Relaxed point defects in Y4Te3Cu (Cmcm)

Each is one defect in a periodic cell, named by the atoms that it adds and removes. Nearby atoms may have rearranged, and its site needn't be the most stable one. Unless it was free, the lattice is the bulk crystal's, which may come from another functional.

One Cu vacancy (Cu9Te30Y40, net moment 1.8 μB), relaxed in r2SCAN:
79
Lattice="8.399 0 -4.3156 4.1995 0 8.6311 6.2992 -24.2293 8.6311" pbc="T T T"
Te 8.393 -4.423 -1.084
Y 4.174 -1.304 -1.105
Y 8.433 -1.305 -1.055
Y 10.5 -10.147 1.08
Te 6.303 -7.064 1.078
Te 10.5 -7.062 1.077
Y 2.103 -3.589 1.08
Y 10.508 -3.649 1.077
Y 6.294 -3.534 1.073
Cu 10.514 -0.764 1.088
Cu 6.228 -0.674 1.079
Te 12.596 -17.174 3.232
Y 8.398 -14.087 3.235
Y 12.601 -14.089 3.236
Te 4.199 -10.76 3.238
Te 8.399 -10.753 3.238
Te 12.598 -10.76 3.239
Y 4.203 -7.66 3.234
Y 8.398 -7.65 3.238
Y 12.597 -7.659 3.241
Te 4.206 -4.437 3.215
Te 8.401 -4.418 3.238
Y 8.404 -1.31 3.236
Y 4.177 -1.319 3.267
Y 14.832 -22.926 5.393
Te 10.508 -19.813 5.391
Te 14.668 -19.815 5.395
Y 6.299 -16.579 5.394
Y 10.502 -16.585 5.396
Te 6.3 -13.478 5.393
Te 10.5 -13.483 5.392
Y 10.499 -10.151 5.397
Y 6.297 -10.145 5.396
Te 6.298 -7.061 5.398
Te 10.496 -7.066 5.397
Y 6.297 -3.644 5.399
Y 10.513 -3.538 5.401
Cu 6.284 -0.758 5.387
Cu 10.569 -0.678 5.396
Cu 8.396 -23.427 7.461
Y 8.401 -14.087 7.55
Y 4.222 -1.318 7.521
Cu 12.6 -23.517 7.552
Y 12.594 -20.674 7.551
Y 8.399 -20.568 7.559
Te 8.401 -17.169 7.555
Te 12.598 -17.174 7.552
Y 12.599 -14.089 7.551
Te 8.397 -10.758 7.554
Te 12.599 -10.759 7.555
Y 8.4 -7.656 7.555
Y 12.599 -7.657 7.55
Te 4.2 -4.437 7.575
Te 8.411 -4.421 7.56
Y 10.355 -22.927 9.712
Y 14.707 -22.934 9.724
Te 10.523 -19.816 9.707
Te 14.68 -19.812 9.711
Y 6.292 -16.586 9.707
Y 10.505 -16.585 9.712
Y 14.695 -16.584 9.707
Te 6.301 -13.484 9.709
Te 10.498 -13.483 9.709
Te 14.698 -13.481 9.71
Y 6.298 -10.146 9.712
Y 10.498 -10.149 9.711
Te 6.3 -7.059 9.711
Cu 12.568 -23.506 11.861
Cu 16.828 -23.503 11.874
Y 8.392 -20.564 11.859
Y 12.595 -20.638 11.875
Y 16.793 -20.633 11.858
Te 8.397 -17.169 11.864
Te 12.601 -17.172 11.871
Y 8.399 -14.087 11.869
Cu 8.4 -23.422 11.958
Y 10.492 -22.906 14.024
Y 14.69 -22.934 14.011
Te 10.497 -19.788 14.025
